Relaxed structures: P4/mmm FeNi(101) on P63/mmc Re(0001)

2 cells of FeNi(101) on 3 of Re(0001), with [1-1-1] along [1-100]; the film is strained by −4.6% and −4.7% in the plane and +5.1% along its normal. The learned potential PET-MAD placed the film on the substrate, for up to three pairs of terminations. DFT then relaxed up to 6 Å on each side of the interface, with the rest of the substrate held and the rest of the film rigid, and the same atoms of each slab alone.

The interface (12 Fe, 12 Ni and 18 Re atoms), relaxed in r2SCAN+rVV10:
42
Lattice="0 4.7649 0 -4.1265 -2.3824 0 0 0 38.4" pbc="T T F"
Re -1.376 -0.793 7.211
Re -2.751 1.589 7.211
Re 0 1.589 7.211
Re -2.751 -1.588 9.329
Re -1.375 0.795 9.329
Re 0 3.177 9.329
Re -1.375 -0.794 11.591
Re -2.751 1.588 11.591
Re 0 1.588 11.591
Re -0.014 3.183 13.725
Re -2.764 -1.585 13.787
Re -1.383 0.799 13.784
Re -2.777 1.579 16.038
Re -0.011 1.612 16.051
Re -1.363 3.958 16.053
Re -1.397 0.798 18.14
Re -2.767 3.167 18.135
Re -4.114 0.804 18.405
Fe -2.17 -0.452 20.419
Fe -0.111 0.734 20.426
Ni -2.224 1.9 20.388
Ni -0.175 3.087 20.771
Ni -2.898 -1.649 22.555
Ni -0.854 -0.441 22.67
Fe -2.901 0.732 22.667
Fe -0.852 1.895 22.687
Ni -3.592 -0.47 24.732
Fe -3.6 1.926 24.739
Fe -1.534 3.113 24.748
Ni -1.538 0.729 24.761
Fe -2.207 -0.509 26.834
Fe -0.143 0.682 26.834
Ni -2.207 1.873 26.834
Ni -0.143 3.065 26.834
Fe -2.893 0.681 28.979
Fe -0.83 1.872 28.979
Ni -2.893 3.063 28.979
Ni -0.83 4.254 28.979
Ni -3.58 -0.512 31.123
Ni -1.517 0.679 31.123
Fe -3.58 1.871 31.123
Fe -1.517 3.062 31.123

The strained slab of P4/mmm FeNi(101) alone (12 Fe and 12 Ni atoms), relaxed in r2SCAN+rVV10:
24
Lattice="0 4.7649 0 -4.1265 -2.3824 0 0 0 24" pbc="T T F"
Fe -2.445 -0.709 6.724
Fe -0.382 0.482 6.724
Ni -2.448 1.678 6.865
Ni -0.385 2.869 6.865
Ni -3.203 -1.779 8.841
Ni -1.14 -0.588 8.841
Fe -3.2 0.594 8.928
Fe -1.137 1.785 8.928
Ni -3.889 -0.616 10.988
Ni -1.826 0.575 10.988
Fe -3.893 1.773 10.984
Fe -1.83 2.964 10.984
Fe -2.495 -0.666 13.072
Fe -0.432 0.526 13.072
Ni -2.495 1.717 13.072
Ni -0.432 2.908 13.072
Fe -3.182 0.524 15.217
Fe -1.119 1.716 15.217
Ni -3.182 2.907 15.217
Ni -1.119 4.098 15.217
Ni -3.869 -0.668 17.361
Ni -1.806 0.523 17.361
Fe -3.869 1.714 17.361
Fe -1.806 2.905 17.361
